Relaxed surfaces of ON2Ti6 (P42/mnm)

Miller indices refer to the conventional cell with roughly a = 4.9 Å, c = 9.1 Å. A slab's termination, or an adsorbate's site, needn't be the most stable one. Unless it was free, the lattice is the bulk crystal's, which may come from another functional.

A (111) slab (16 N, 8 O and 48 Ti atoms), relaxed in r2SCAN with the first 28 atoms held:
72
Lattice="6.9837 0 0 3.4918 9.6879 0 0 0 27.4123" pbc="T T F"
Ti 4.929 5.758 11.374
N 6.984 5.762 11.375
Ti 9.039 5.758 11.374
Ti 3.492 0.803 11.662
O 3.492 7.171 11.919
Ti 6.984 3.851 12.177
Ti 4.929 8.583 12.465
N 6.984 8.58 12.464
Ti 9.039 8.583 12.465
Ti 3.492 3.628 12.753
N 6.984 0.289 13.004
Ti 6.984 6.664 13.232
Ti 1.407 1.697 13.548
O 3.492 1.697 13.548
Ti 5.577 1.697 13.548
Ti 3.492 6.419 13.864
N 6.984 3.106 14.092
Ti 6.984 9.455 14.343
N 3.492 4.503 14.632
Ti 5.547 4.5 14.631
Ti 8.421 4.5 14.631
Ti 3.492 9.232 14.919
O 6.984 5.912 15.177
Ti 3.492 2.592 15.434
N 3.492 7.321 15.721
Ti 5.547 7.325 15.722
Ti 8.421 7.325 15.722
Ti 6.984 2.369 16.011
Ti 3.492 8.848 7.477
N 6.984 5.871 7.744
Ti 3.492 2.27 7.979
N 3.492 6.946 8.032
Ti 5.564 7.057 8.263
Ti 8.404 7.057 8.263
Ti 6.984 1.983 8.45
O 6.984 8.415 8.704
Ti 3.492 5.115 9.002
Ti 2.066 0.113 9.208
Ti 4.918 0.113 9.208
N 6.984 0.154 9.196
Ti 6.984 4.932 9.435
N 3.492 1.531 9.758
Ti 3.492 7.927 10.014
O 6.984 2.977 10.205
Ti 2.075 2.945 10.308
Ti 4.908 2.945 10.308
Ti 6.984 7.676 10.658
N 3.492 4.358 10.859
Ti 6.984 1.018 11.083
N 6.984 8.709 16.258
Ti 3.492 5.419 16.465
Ti 2.092 0.423 16.836
Ti 4.892 0.423 16.836
O 6.984 0.425 16.828
Ti 6.984 5.145 17.085
N 3.492 1.88 17.358
Ti 3.492 8.174 17.601
N 6.984 3.206 17.914
Ti 2.066 3.316 17.884
Ti 4.918 3.316 17.884
Ti 6.984 7.951 18.219
O 3.492 4.691 18.424
Ti 6.984 1.26 18.681
Ti 4.922 6.082 18.852
Ti 9.045 6.082 18.852
Ti 3.492 1.055 19.147
N 6.984 6.045 19.063
Ti 6.984 4.188 19.617
N 3.492 7.392 19.638
Ti 4.965 8.797 19.833
Ti 9.002 8.797 19.833
O 6.984 9.056 20.148
